Relaxed structures from a DFT study of Si substituting for Al at the Σ5 (210)[001] symmetric tilt grain boundary in CsCl-type NiAl

They can include metastable forms and reference structures, such as a clean host or a free molecule. Learned potentials proposed many of the starting structures, and made any amorphous part.

A periodic cell (Al87Ni88Si), relaxed in r2SCAN with the first 24 atoms held:
176
Lattice="5.7275 6.4036 0 -5.7275 6.4036 0 0 0 28.8485" pbc="T T T"
Al -2.148 4.396 0.746
Al 0.716 4.396 0.746
Al 3.58 4.396 0.746
Al 0.716 10.8 0.746
Ni -3.58 6.177 1.605
Ni -0.716 6.177 1.605
Ni 2.148 6.177 1.605
Ni 5.012 6.177 1.605
Al 0.716 1.721 1.888
Al -2.148 8.125 1.888
Al 0.716 8.125 1.888
Al 3.58 8.125 1.888
Ni -2.148 4.043 27.233
Ni 0.716 4.044 27.233
Ni 3.58 4.043 27.233
Ni 0.716 10.447 27.233
Al -0.716 2.226 28.099
Al -3.58 8.63 28.099
Al -0.716 8.63 28.099
Al 2.148 8.63 28.099
Ni -5.012 6.721 28.502
Ni -2.148 6.721 28.502
Ni 0.716 6.721 28.502
Ni 3.58 6.721 28.502
Ni -0.716 3.615 2.641
Ni 2.149 3.614 2.64
Ni -0.716 10.018 2.638
Ni 2.147 10.017 2.639
Al -2.149 5.538 3.391
Al 0.717 5.538 3.391
Al 3.581 5.539 3.39
Al 0.715 11.943 3.39
Ni -0.716 1.117 3.925
Ni -3.58 7.518 3.924
Ni -0.716 7.517 3.924
Ni 2.147 7.518 3.925
Al -2.151 2.992 4.582
Al 0.718 2.991 4.581
Al -2.146 9.394 4.581
Al 0.713 9.394 4.581
Ni -3.586 4.888 5.269
Ni -0.716 4.886 5.267
Ni 2.154 4.888 5.269
Ni -0.716 11.293 5.269
Al -5.013 6.832 5.875
Al -2.15 6.828 5.875
Al 0.716 6.828 5.875
Al 3.58 6.832 5.875
Ni -0.717 2.336 6.489
Ni -3.575 8.736 6.49
Ni -0.717 8.729 6.492
Ni 2.141 8.737 6.49
Al -2.157 4.265 7.176
Al 0.723 4.265 7.176
Al 3.585 4.263 7.182
Al 0.708 10.667 7.182
Ni -3.587 6.204 7.815
Ni -0.718 6.194 7.806
Ni 2.152 6.204 7.815
Ni 5.01 6.207 7.816
Al 0.715 1.725 8.432
Al -2.146 8.119 8.444
Al 0.71 8.119 8.443
Al 3.577 8.129 8.432
Ni -0.718 3.666 9.082
Ni 2.16 3.654 9.105
Ni -0.718 10.049 9.117
Ni 2.131 10.057 9.105
Al -2.157 5.564 9.738
Al 0.72 5.564 9.738
Al 3.586 5.557 9.748
Al 0.705 11.961 9.748
Ni -0.719 1.084 10.365
Ni -3.596 7.481 10.37
Ni -0.719 7.467 10.393
Ni 2.159 7.481 10.37
Al -2.144 3.014 10.963
Al 0.706 3.014 10.963
Al -2.136 9.386 11.011
Al 0.699 9.386 11.011
Ni -3.591 4.885 11.684
Ni -0.718 4.916 11.681
Ni 2.153 4.885 11.683
Ni -0.719 11.269 11.71
Al -5.028 6.828 12.305
Al -2.178 6.836 12.297
Al 0.74 6.836 12.297
Al 3.59 6.828 12.306
Ni -0.719 2.365 12.801
Ni 2.104 2.356 12.803
Ni 2.185 8.76 12.803
Ni -0.719 8.709 12.96
Al -2.138 4.191 13.676
Al 0.7 4.191 13.676
Al 3.56 4.153 13.685
Al 0.73 10.557 13.685
Ni 5.009 6.048 14.087
Ni -3.591 6.08 14.08
Ni -0.719 6.142 14.069
Ni 2.154 6.08 14.08
Al -3.578 8.404 15.149
Al 2.138 8.404 15.15
Al -0.72 2 15.157
Si -0.721 8.34 15.241
Ni -5.011 6.634 16.027
Ni -2.131 6.649 16.028
Ni 0.691 6.649 16.028
Ni 3.572 6.633 16.027
Al -3.58 4.682 16.304
Al -0.72 4.674 16.306
Al 2.14 4.683 16.305
Al -0.72 11.095 16.303
Ni -2.159 2.783 17.049
Ni 0.718 2.783 17.049
Ni -2.115 9.174 16.997
Ni 0.673 9.173 16.997
Al -0.719 0.863 17.807
Al -0.72 7.247 17.837
Al -3.581 7.264 17.808
Al 2.142 7.263 17.808
Ni -2.158 5.278 18.337
Ni 0.72 5.279 18.337
Ni 3.582 5.28 18.336
Ni 0.709 11.683 18.336
Al -0.719 3.408 18.99
Al 2.156 3.402 18.982
Al -0.719 9.804 18.99
Al 2.133 9.806 18.983
Ni 0.715 1.517 19.683
Ni -2.152 7.909 19.691
Ni 0.715 7.909 19.691
Ni 3.574 7.92 19.683
Al -3.585 5.968 20.288
Al -0.719 5.963 20.295
Al 2.148 5.968 20.288
Al 5.009 5.972 20.287
Ni -2.154 4.061 20.9
Ni 0.718 4.061 20.9
Ni 3.58 4.062 20.899
Ni 0.712 10.466 20.899
Al -0.718 2.131 21.591
Al -3.581 8.533 21.594
Al -0.718 8.532 21.595
Al 2.145 8.533 21.594
Ni -5.014 6.594 22.228
Ni -2.151 6.59 22.23
Ni 0.715 6.59 22.23
Ni 3.579 6.594 22.227
Al -3.583 4.673 22.851
Al -0.717 4.671 22.851
Al 2.148 4.673 22.851
Al -0.717 11.077 22.851
Ni -2.149 2.737 23.512
Ni 0.715 2.737 23.512
Ni -2.149 9.141 23.514
Ni 0.715 9.141 23.514
Al -0.717 0.833 24.158
Al -3.581 7.237 24.158
Al -0.717 7.237 24.158
Al 2.148 7.237 24.158
Ni -2.149 5.323 24.79
Ni 0.716 5.323 24.79
Ni 3.58 5.323 24.792
Ni 0.715 11.726 24.792
Al -0.716 3.394 25.392
Al 2.147 3.394 25.393
Al -0.716 9.798 25.393
Al 2.148 9.798 25.393
Ni 0.715 1.506 26.104
Ni -2.148 7.91 26.104
Ni 0.716 7.91 26.103
Ni 3.58 7.909 26.103
Al -3.58 5.967 26.725
Al -0.716 5.968 26.725
Al 2.148 5.968 26.726
Al 5.011 5.967 26.726

A periodic cell (Al87Ni88Si), relaxed in r2SCAN with the first 24 atoms held:
176
Lattice="5.7275 6.4036 0 -5.7275 6.4036 0 0 0 28.8485" pbc="T T T"
Al -2.148 4.396 0.746
Al 0.716 4.396 0.746
Al 3.58 4.396 0.746
Al 0.716 10.8 0.746
Ni -3.58 6.177 1.605
Ni -0.716 6.177 1.605
Ni 2.148 6.177 1.605
Ni 5.012 6.177 1.605
Al 0.716 1.721 1.888
Al -2.148 8.125 1.888
Al 0.716 8.125 1.888
Al 3.58 8.125 1.888
Ni -2.148 4.043 27.233
Ni 0.716 4.044 27.233
Ni 3.58 4.043 27.233
Ni 0.716 10.447 27.233
Al -0.716 2.226 28.099
Al -3.58 8.63 28.099
Al -0.716 8.63 28.099
Al 2.148 8.63 28.099
Ni -5.012 6.721 28.502
Ni -2.148 6.721 28.502
Ni 0.716 6.721 28.502
Ni 3.58 6.721 28.502
Ni -0.716 3.614 2.641
Ni 2.148 3.614 2.638
Ni -0.716 10.017 2.638
Ni 2.148 10.017 2.641
Al -2.148 5.538 3.389
Al 0.716 5.538 3.389
Al 3.58 5.539 3.389
Al 0.716 11.942 3.389
Ni -0.715 1.114 3.926
Ni -3.579 7.519 3.923
Ni -0.717 7.519 3.923
Ni 2.147 7.517 3.926
Al -2.148 2.988 4.581
Al 0.718 2.99 4.581
Al -2.148 9.395 4.581
Al 0.713 9.394 4.581
Ni -3.58 4.884 5.265
Ni -0.717 4.884 5.265
Ni 2.147 4.889 5.266
Ni -0.717 11.292 5.266
Al -5.01 6.829 5.873
Al -2.149 6.829 5.872
Al 0.712 6.829 5.873
Al 3.579 6.829 5.876
Ni -0.713 2.328 6.49
Ni -3.578 8.735 6.492
Ni -0.719 8.735 6.493
Ni 2.143 8.732 6.489
Al -2.149 4.258 7.173
Al 0.716 4.265 7.174
Al 3.578 4.27 7.177
Al 0.713 10.668 7.174
Ni -3.58 6.199 7.806
Ni -0.719 6.199 7.807
Ni 2.141 6.21 7.814
Ni 5.015 6.21 7.814
Al 0.728 1.717 8.445
Al -2.15 8.123 8.44
Al 0.7 8.121 8.444
Al 3.578 8.124 8.435
Ni -0.709 3.647 9.093
Ni 2.144 3.664 9.094
Ni -0.717 10.068 9.095
Ni 2.136 10.05 9.093
Al -2.15 5.544 9.715
Al 0.711 5.563 9.742
Al 3.577 5.572 9.739
Al 0.716 11.966 9.742
Ni -0.711 1.085 10.37
Ni -3.543 7.45 10.42
Ni -0.758 7.45 10.42
Ni 2.137 7.488 10.37
Al -2.151 3.002 10.972
Al 0.724 3.003 10.983
Al -2.15 9.423 10.959
Al 0.702 9.407 10.983
Ni -3.546 4.924 11.689
Ni -0.755 4.924 11.689
Ni 2.148 4.887 11.686
Ni -0.721 11.291 11.686
Al -5.037 6.827 12.306
Si -2.151 6.819 12.263
Al 0.735 6.826 12.306
Al 3.577 6.839 12.3
Ni -0.709 2.359 12.806
Ni -3.531 8.69 12.806
Ni -0.77 8.69 12.806
Ni 2.135 8.762 12.806
Al -2.15 4.133 13.702
Al 0.71 4.181 13.665
Al 3.577 4.158 13.674
Al 0.717 10.585 13.665
Ni -3.504 6.127 14.015
Ni -0.795 6.126 14.015
Ni 2.154 6.07 14.077
Ni 5 6.07 14.077
Al -0.714 1.996 15.165
Al -3.581 8.423 15.181
Al -0.722 8.423 15.181
Al 2.138 8.4 15.165
Ni -4.989 6.616 15.998
Ni -2.151 6.632 16.037
Ni 0.686 6.616 15.998
Ni 3.576 6.627 16.024
Al -3.575 4.677 16.304
Al -0.728 4.677 16.304
Al 2.141 4.682 16.308
Al -0.717 11.086 16.308
Ni -2.152 2.781 17.052
Ni 0.708 2.788 17.058
Ni -2.152 9.195 17.067
Ni 0.715 9.191 17.058
Al -0.71 0.854 17.796
Al -3.586 7.266 17.81
Al -0.716 7.266 17.81
Al 2.135 7.258 17.796
Ni -2.15 5.284 18.346
Ni 0.706 5.283 18.337
Ni 3.577 5.286 18.341
Ni 0.72 11.687 18.337
Al -0.722 3.405 18.997
Al 2.142 3.41 19
Al -0.716 9.814 19
Al 2.148 9.808 18.997
Ni 0.71 1.51 19.682
Ni -2.151 7.917 19.685
Ni 0.717 7.913 19.683
Ni 3.577 7.907 19.675
Al -3.582 5.973 20.292
Al -0.718 5.973 20.292
Al 2.144 5.97 20.289
Al 5.011 5.97 20.289
Ni -2.15 4.066 20.905
Ni 0.711 4.065 20.907
Ni 3.578 4.067 20.906
Ni 0.718 10.469 20.907
Al -0.72 2.13 21.591
Al -3.583 8.536 21.592
Al -0.716 8.536 21.592
Al 2.148 8.534 21.591
Ni -5.014 6.596 22.229
Ni -2.149 6.599 22.23
Ni 0.715 6.596 22.229
Ni 3.578 6.595 22.229
Al -3.58 4.677 22.854
Al -0.718 4.677 22.854
Al 2.146 4.676 22.854
Al -0.717 11.079 22.854
Ni -2.149 2.739 23.512
Ni 0.714 2.74 23.513
Ni -2.149 9.144 23.512
Ni 0.716 9.143 23.513
Al -0.717 0.835 24.158
Al -3.581 7.239 24.159
Al -0.716 7.239 24.159
Al 2.148 7.239 24.158
Ni -2.148 5.326 24.794
Ni 0.715 5.325 24.793
Ni 3.579 5.324 24.794
Ni 0.715 11.728 24.793
Al -0.717 3.395 25.393
Al 2.147 3.395 25.393
Al -0.716 9.799 25.393
Al 2.148 9.799 25.393
Ni 0.715 1.507 26.104
Ni -2.148 7.91 26.104
Ni 0.716 7.91 26.104
Ni 3.58 7.91 26.104
Al -3.58 5.968 26.726
Al -0.716 5.968 26.726
Al 2.148 5.968 26.726
Al 5.011 5.968 26.726

A periodic cell (Al87Ni88Si), relaxed in r2SCAN with the first 24 atoms held:
176
Lattice="5.7275 6.4036 0 -5.7275 6.4036 0 0 0 28.8485" pbc="T T T"
Al -2.148 4.396 0.746
Al 0.716 4.396 0.746
Al 3.58 4.396 0.746
Al 0.716 10.8 0.746
Ni -3.58 6.177 1.605
Ni -0.716 6.177 1.605
Ni 2.148 6.177 1.605
Ni 5.012 6.177 1.605
Al 0.716 1.721 1.888
Al -2.148 8.125 1.888
Al 0.716 8.125 1.888
Al 3.58 8.125 1.888
Ni -2.148 4.043 27.233
Ni 0.716 4.044 27.233
Ni 3.58 4.043 27.233
Ni 0.716 10.447 27.233
Al -0.716 2.226 28.099
Al -3.58 8.63 28.099
Al -0.716 8.63 28.099
Al 2.148 8.63 28.099
Ni -5.012 6.721 28.502
Ni -2.148 6.721 28.502
Ni 0.716 6.721 28.502
Ni 3.58 6.721 28.502
Ni -0.716 3.614 2.639
Ni 2.148 3.614 2.64
Ni -0.716 10.017 2.639
Ni 2.148 10.017 2.639
Al -2.148 5.539 3.39
Al 0.716 5.539 3.39
Al 3.58 5.538 3.39
Al 0.716 11.942 3.39
Ni -0.716 1.114 3.925
Ni -3.581 7.518 3.925
Ni -0.716 7.518 3.925
Ni 2.148 7.518 3.925
Al -2.147 2.991 4.581
Al 0.715 2.99 4.581
Al -2.149 9.394 4.581
Al 0.716 9.394 4.581
Ni -3.58 4.888 5.267
Ni -0.716 4.889 5.267
Ni 2.147 4.888 5.268
Ni -0.716 11.29 5.267
Al -5.013 6.828 5.876
Al -2.149 6.83 5.874
Al 0.715 6.83 5.874
Al 3.579 6.829 5.876
Ni -0.717 2.33 6.492
Ni -3.582 8.734 6.49
Ni -0.717 8.736 6.49
Ni 2.149 8.734 6.49
Al -2.147 4.264 7.176
Al 0.713 4.264 7.176
Al 3.577 4.265 7.176
Al 0.716 10.668 7.176
Ni -3.58 6.202 7.815
Ni -0.718 6.205 7.812
Ni 2.145 6.202 7.814
Ni 5.01 6.201 7.817
Al 0.713 1.716 8.441
Al -2.151 8.124 8.436
Al 0.715 8.124 8.437
Al 3.579 8.12 8.441
Ni -0.718 3.653 9.098
Ni 2.14 3.655 9.094
Ni -0.718 10.062 9.095
Ni 2.151 10.058 9.094
Al -2.147 5.559 9.742
Al 0.71 5.559 9.742
Al 3.574 5.559 9.746
Al 0.717 11.963 9.746
Ni -0.719 1.06 10.389
Ni -3.579 7.471 10.38
Ni -0.718 7.481 10.372
Ni 2.141 7.471 10.38
Al -2.152 2.992 10.979
Al 0.715 2.992 10.979
Al -2.154 9.41 10.971
Al 0.717 9.41 10.971
Ni -3.569 4.888 11.693
Ni -0.719 4.881 11.688
Ni 2.132 4.888 11.692
Ni -0.719 11.298 11.688
Al -4.998 6.824 12.326
Al -2.139 6.832 12.309
Al 0.702 6.832 12.309
Al 3.561 6.824 12.326
Ni -0.719 2.332 12.81
Ni -3.568 8.752 12.819
Ni -0.719 8.772 12.802
Ni 2.13 8.751 12.819
Al -2.146 4.144 13.678
Al 0.709 4.144 13.678
Al 3.568 4.182 13.682
Al 0.722 10.586 13.682
Ni -3.533 6.074 14.11
Ni -0.718 6.059 14.091
Ni 2.096 6.074 14.11
Ni 5.009 6.076 14.081
Al -0.719 8.416 15.147
Al -0.719 1.982 15.171
Al -3.571 8.39 15.183
Al 2.132 8.389 15.183
Ni -5.014 6.603 16.026
Ni 3.576 6.603 16.026
Ni -2.087 6.647 16.097
Ni 0.649 6.646 16.096
Al -0.719 4.639 16.285
Al -3.572 4.673 16.326
Al 2.133 4.673 16.326
Al -0.719 11.064 16.32
Ni -2.155 2.776 17.06
Ni 0.714 2.776 17.06
Ni -2.122 9.143 17.09
Ni 0.682 9.142 17.09
Al -0.719 0.851 17.81
Al -3.608 7.256 17.812
Si -0.719 7.262 17.827
Al 2.17 7.256 17.812
Ni -2.111 5.322 18.346
Ni 0.675 5.322 18.346
Ni 3.572 5.277 18.346
Ni 0.719 11.681 18.347
Al -0.719 3.406 18.999
Al 2.138 3.413 18.997
Al -0.719 9.829 19.01
Al 2.152 9.817 18.997
Ni -2.109 7.896 19.625
Ni 0.672 7.896 19.624
Ni 0.714 1.516 19.688
Ni 3.577 7.92 19.688
Al -3.578 5.974 20.293
Al -0.718 5.962 20.313
Al 2.142 5.974 20.293
Al 5.01 5.976 20.295
Ni -2.153 4.061 20.91
Ni 0.718 4.061 20.91
Ni 3.575 4.067 20.904
Ni 0.718 10.471 20.904
Al -0.718 2.133 21.596
Al -3.569 8.531 21.581
Al -0.717 8.533 21.585
Al 2.134 8.531 21.581
Ni -5.008 6.603 22.228
Ni -2.147 6.594 22.235
Ni 0.713 6.594 22.234
Ni 3.573 6.603 22.228
Al -3.582 4.675 22.855
Al -0.717 4.671 22.859
Al 2.148 4.675 22.854
Al -0.717 11.083 22.851
Ni -2.153 2.737 23.513
Ni 0.72 2.737 23.513
Ni -2.147 9.142 23.506
Ni 0.713 9.142 23.506
Al -0.717 0.835 24.157
Al -3.578 7.238 24.159
Al -0.716 7.238 24.16
Al 2.145 7.238 24.159
Ni -2.148 5.321 24.796
Ni 0.715 5.321 24.797
Ni 3.579 5.325 24.793
Ni 0.715 11.729 24.793
Al -0.716 3.392 25.393
Al 2.15 3.394 25.392
Al -0.716 9.799 25.39
Al 2.145 9.798 25.392
Ni 0.717 1.506 26.102
Ni -2.147 7.91 26.105
Ni 0.715 7.91 26.105
Ni 3.579 7.91 26.102
Al -3.58 5.967 26.727
Al -0.716 5.968 26.727
Al 2.148 5.968 26.726
Al 5.011 5.968 26.726

A periodic cell (Al87Ni88Si), relaxed in r2SCAN with the first 24 atoms held:
176
Lattice="5.7275 6.4036 0 -5.7275 6.4036 0 0 0 28.8485" pbc="T T T"
Al -2.148 4.396 0.746
Al 0.716 4.396 0.746
Al 3.58 4.396 0.746
Al 0.716 10.8 0.746
Ni -3.58 6.177 1.605
Ni -0.716 6.177 1.605
Ni 2.148 6.177 1.605
Ni 5.012 6.177 1.605
Al 0.716 1.721 1.888
Al -2.148 8.125 1.888
Al 0.716 8.125 1.888
Al 3.58 8.125 1.888
Ni -2.148 4.043 27.233
Ni 0.716 4.044 27.233
Ni 3.58 4.043 27.233
Ni 0.716 10.447 27.233
Al -0.716 2.226 28.099
Al -3.58 8.63 28.099
Al -0.716 8.63 28.099
Al 2.148 8.63 28.099
Ni -5.012 6.721 28.502
Ni -2.148 6.721 28.502
Ni 0.716 6.721 28.502
Ni 3.58 6.721 28.502
Ni -0.716 3.615 2.641
Ni 2.148 3.615 2.638
Ni -0.716 10.019 2.638
Ni 2.148 10.018 2.641
Al -2.148 5.539 3.391
Al 0.717 5.541 3.391
Al 3.58 5.542 3.393
Al 0.715 11.944 3.391
Ni -0.717 1.118 3.925
Ni -3.58 7.52 3.923
Ni -0.717 7.52 3.923
Ni 2.148 7.522 3.925
Al -2.148 2.994 4.584
Al 0.717 2.995 4.581
Al -2.148 9.399 4.579
Al 0.714 9.399 4.58
Ni -3.584 4.89 5.269
Ni -0.713 4.89 5.269
Ni 2.148 4.893 5.273
Ni -0.718 11.297 5.273
Al -5.014 6.836 5.875
Al -2.149 6.831 5.87
Al 0.717 6.836 5.875
Al 3.579 6.84 5.88
Ni -0.712 2.346 6.494
Ni -3.579 8.74 6.483
Ni -0.719 8.74 6.483
Ni 2.141 8.749 6.494
Al -2.149 4.274 7.177
Al 0.727 4.27 7.189
Al 3.578 4.273 7.183
Al 0.702 10.673 7.189
Ni -3.586 6.207 7.811
Ni -0.714 6.206 7.811
Ni 2.142 6.216 7.819
Ni 5.014 6.216 7.819
Al 0.721 1.733 8.438
Al -2.15 8.124 8.412
Al 0.706 8.136 8.439
Al 3.578 8.14 8.437
Ni -0.715 3.673 9.097
Ni 2.141 10.076 9.097
Ni 2.189 3.654 9.154
Ni -0.763 10.057 9.154
Al -2.151 5.572 9.743
Al 0.708 5.577 9.746
Al 3.577 5.596 9.731
Al 0.719 11.98 9.746
Ni -0.709 1.081 10.372
Ni -3.537 7.534 10.382
Ni -0.765 7.534 10.383
Ni 2.136 7.484 10.373
Al -2.151 3 10.974
Al 0.699 3.006 10.973
Si -2.151 9.418 10.958
Al 0.727 9.409 10.973
Ni -3.587 4.882 11.683
Ni -0.716 4.882 11.683
Ni 2.188 4.856 11.666
Ni -0.761 11.259 11.666
Al -5 6.832 12.295
Al -2.151 6.802 12.321
Al 0.698 6.832 12.296
Al 3.577 6.833 12.303
Ni -0.707 2.337 12.807
Ni 2.132 8.741 12.807
Ni -3.518 8.785 12.751
Ni -0.784 8.785 12.751
Al -2.151 4.146 13.671
Al 0.723 4.153 13.663
Al 3.577 4.187 13.725
Al 0.703 10.556 13.664
Ni -3.589 6.049 14.077
Ni -0.712 6.049 14.077
Ni 2.129 6.081 14.065
Ni 5.025 6.081 14.065
Al -3.584 8.391 15.134
Al -0.719 8.391 15.134
Al -0.721 1.993 15.167
Al 2.145 8.396 15.167
Ni -5.009 6.619 16.023
Ni -2.151 6.617 16.017
Ni 0.707 6.619 16.023
Ni 3.577 6.609 16.018
Al -3.582 4.666 16.31
Al -0.721 4.666 16.31
Al 2.138 4.67 16.307
Al -0.713 11.073 16.307
Ni 0.718 2.773 17.048
Ni -2.152 9.18 17.037
Ni 0.705 9.177 17.048
Ni -2.152 2.773 17.056
Al -0.719 0.851 17.804
Al -3.579 7.256 17.804
Al -0.723 7.256 17.804
Al 2.144 7.254 17.804
Ni -2.15 5.276 18.341
Ni 0.713 5.277 18.34
Ni 3.577 5.276 18.339
Ni 0.714 11.68 18.341
Al -0.717 3.399 18.994
Al 2.147 3.399 18.991
Al -0.721 9.803 18.991
Al 2.143 9.803 18.994
Ni 0.715 1.503 19.681
Ni -2.15 7.906 19.684
Ni 0.711 7.906 19.681
Ni 3.577 7.907 19.68
Al -3.582 5.964 20.29
Al -0.718 5.964 20.29
Al 2.146 5.965 20.289
Al 5.009 5.965 20.289
Ni -2.15 4.059 20.904
Ni 0.715 4.059 20.903
Ni 3.578 4.059 20.902
Ni 0.713 10.463 20.903
Al -0.717 2.127 21.59
Al -3.581 8.53 21.592
Al -0.718 8.53 21.592
Al 2.146 8.53 21.59
Ni -5.013 6.592 22.228
Ni -2.149 6.591 22.23
Ni 0.715 6.592 22.228
Ni 3.578 6.593 22.227
Al -3.581 4.672 22.852
Al -0.717 4.672 22.852
Al 2.147 4.672 22.852
Al -0.717 11.076 22.852
Ni -2.149 2.737 23.512
Ni 0.715 2.736 23.511
Ni -2.149 9.14 23.512
Ni 0.715 9.14 23.511
Al -0.717 0.833 24.157
Al -3.581 7.236 24.158
Al -0.716 7.236 24.158
Al 2.147 7.236 24.157
Ni -2.148 5.322 24.792
Ni 0.716 5.323 24.792
Ni 3.579 5.322 24.792
Ni 0.715 11.726 24.792
Al -0.716 3.393 25.392
Al 2.147 3.394 25.392
Al -0.716 9.797 25.392
Al 2.147 9.797 25.392
Ni 0.716 1.505 26.103
Ni -2.148 7.909 26.103
Ni 0.716 7.909 26.103
Ni 3.58 7.909 26.103
Al -3.58 5.967 26.726
Al -0.716 5.967 26.726
Al 2.148 5.967 26.726
Al 5.011 5.967 26.726

A periodic cell (Al87Ni88Si), relaxed in r2SCAN with the first 24 atoms held:
176
Lattice="5.7275 6.4036 0 -5.7275 6.4036 0 0 0 28.8485" pbc="T T T"
Al -2.148 4.396 0.746
Al 0.716 4.396 0.746
Al 3.58 4.396 0.746
Al 0.716 10.8 0.746
Ni -3.58 6.177 1.605
Ni -0.716 6.177 1.605
Ni 2.148 6.177 1.605
Ni 5.012 6.177 1.605
Al 0.716 1.721 1.888
Al -2.148 8.125 1.888
Al 0.716 8.125 1.888
Al 3.58 8.125 1.888
Ni -2.148 4.043 27.233
Ni 0.716 4.044 27.233
Ni 3.58 4.043 27.233
Ni 0.716 10.447 27.233
Al -0.716 2.226 28.099
Al -3.58 8.63 28.099
Al -0.716 8.63 28.099
Al 2.148 8.63 28.099
Ni -5.012 6.721 28.502
Ni -2.148 6.721 28.502
Ni 0.716 6.721 28.502
Ni 3.58 6.721 28.502
Ni -0.716 3.616 2.639
Ni 2.148 3.616 2.638
Ni -0.715 10.019 2.638
Ni 2.149 10.019 2.639
Al -2.148 5.543 3.389
Al 0.715 5.543 3.389
Al 3.58 5.543 3.389
Al 0.717 11.946 3.389
Ni -0.716 1.119 3.923
Ni -3.58 7.524 3.923
Ni -0.716 7.524 3.923
Ni 2.147 7.522 3.923
Al -2.148 2.995 4.581
Al 0.715 2.997 4.58
Al -2.148 9.401 4.58
Al 0.716 9.4 4.58
Ni -3.579 4.895 5.265
Ni -0.718 4.894 5.264
Ni 2.147 4.896 5.263
Ni -0.716 11.3 5.263
Al -5.011 6.839 5.872
Al -2.149 6.839 5.871
Al 0.714 6.838 5.872
Al 3.579 6.839 5.873
Ni -0.717 2.339 6.491
Ni -3.58 8.745 6.489
Ni -0.717 8.745 6.489
Ni 2.147 8.742 6.491
Al -2.149 4.273 7.175
Al 0.713 4.277 7.171
Al 3.578 4.279 7.171
Al 0.716 10.681 7.171
Ni -3.578 6.214 7.807
Ni -0.721 6.214 7.808
Ni 2.143 6.22 7.809
Ni 5.013 6.22 7.809
Al 0.718 1.733 8.438
Al -2.15 8.135 8.436
Al 0.71 8.137 8.438
Al 3.578 8.137 8.441
Ni -0.717 3.671 9.094
Ni 2.142 3.677 9.084
Ni -0.715 10.081 9.084
Ni 2.143 10.075 9.095
Al -2.15 5.577 9.742
Al 0.71 5.581 9.739
Al 3.577 5.586 9.732
Al 0.717 11.985 9.739
Ni -0.705 1.092 10.382
Ni -3.581 7.487 10.389
Ni -0.72 7.487 10.389
Ni 2.132 7.495 10.382
Al -2.151 9.42 10.935
Al -2.151 3.026 10.969
Al 0.722 3.018 10.975
Al 0.704 9.422 10.975
Ni -3.589 4.916 11.685
Ni -0.713 4.916 11.685
Ni 2.147 4.912 11.677
Ni -0.721 11.315 11.677
Al -2.151 6.849 12.318
Al 3.577 6.878 12.29
Al -5.02 6.859 12.354
Al 0.718 6.859 12.354
Ni -0.714 2.383 12.799
Ni -3.539 8.82 12.831
Ni -0.765 8.82 12.831
Ni 2.139 8.785 12.799
Si 3.577 4.207 13.464
Al -2.151 4.169 13.679
Al 0.698 4.173 13.691
Al 0.727 10.575 13.69
Ni 2.229 5.981 14.079
Ni 4.925 5.981 14.079
Ni -3.574 6.071 14.088
Ni -0.729 6.072 14.088
Al -0.725 1.962 15.152
Al -3.587 8.38 15.181
Al -0.717 8.38 15.181
Al 2.15 8.365 15.152
Ni -5.045 6.579 16.011
Ni -2.151 6.603 16.034
Ni 0.743 6.579 16.011
Ni 3.576 6.604 16.057
Al 2.161 4.634 16.328
Al -3.584 4.653 16.321
Al -0.72 4.653 16.32
Al -0.736 11.038 16.328
Ni -2.152 2.757 17.057
Ni 0.707 2.754 17.055
Ni -2.152 9.139 17.086
Ni 0.716 9.157 17.055
Al -0.716 0.835 17.82
Al -3.598 7.226 17.806
Al -0.705 7.226 17.806
Al 2.141 7.239 17.82
Ni -2.151 5.26 18.349
Ni 0.719 5.255 18.349
Ni 0.708 11.659 18.35
Ni 3.577 5.257 18.357
Al -0.72 3.383 19.002
Al 2.141 3.379 19.007
Al -0.715 9.783 19.007
Al 2.145 9.787 19.002
Ni 0.712 1.486 19.693
Ni -2.151 7.889 19.674
Ni 0.714 7.889 19.693
Ni 3.577 7.891 19.694
Al -3.583 5.949 20.296
Al -0.718 5.949 20.296
Al 2.145 5.949 20.301
Al 5.01 5.949 20.301
Ni -2.15 4.045 20.912
Ni 0.713 4.043 20.913
Ni 3.578 4.046 20.912
Ni 0.715 10.447 20.913
Al -0.718 2.114 21.6
Al -3.579 8.516 21.596
Al -0.72 8.516 21.596
Al 2.146 8.518 21.6
Ni -5.012 6.58 22.235
Ni -2.149 6.581 22.232
Ni 0.713 6.58 22.235
Ni 3.578 6.582 22.236
Al -3.58 4.662 22.858
Al -0.718 4.662 22.858
Al 2.146 4.662 22.858
Al -0.717 11.066 22.858
Ni -2.149 2.728 23.518
Ni 0.716 2.728 23.516
Ni -2.149 9.131 23.515
Ni 0.714 9.132 23.516
Al -0.716 0.826 24.162
Al -3.58 7.229 24.162
Al -0.717 7.229 24.162
Al 2.146 7.229 24.163
Ni -2.148 5.316 24.797
Ni 0.715 5.317 24.795
Ni 3.579 5.317 24.794
Ni 0.716 11.72 24.795
Al -0.716 3.389 25.395
Al 2.148 3.389 25.395
Al -0.717 9.792 25.395
Al 2.147 9.792 25.395
Ni 0.716 1.503 26.105
Ni -2.148 7.906 26.105
Ni 0.715 7.906 26.105
Ni 3.58 7.906 26.105
Al -3.58 5.965 26.728
Al -0.716 5.965 26.728
Al 2.148 5.965 26.728
Al 5.012 5.965 26.728
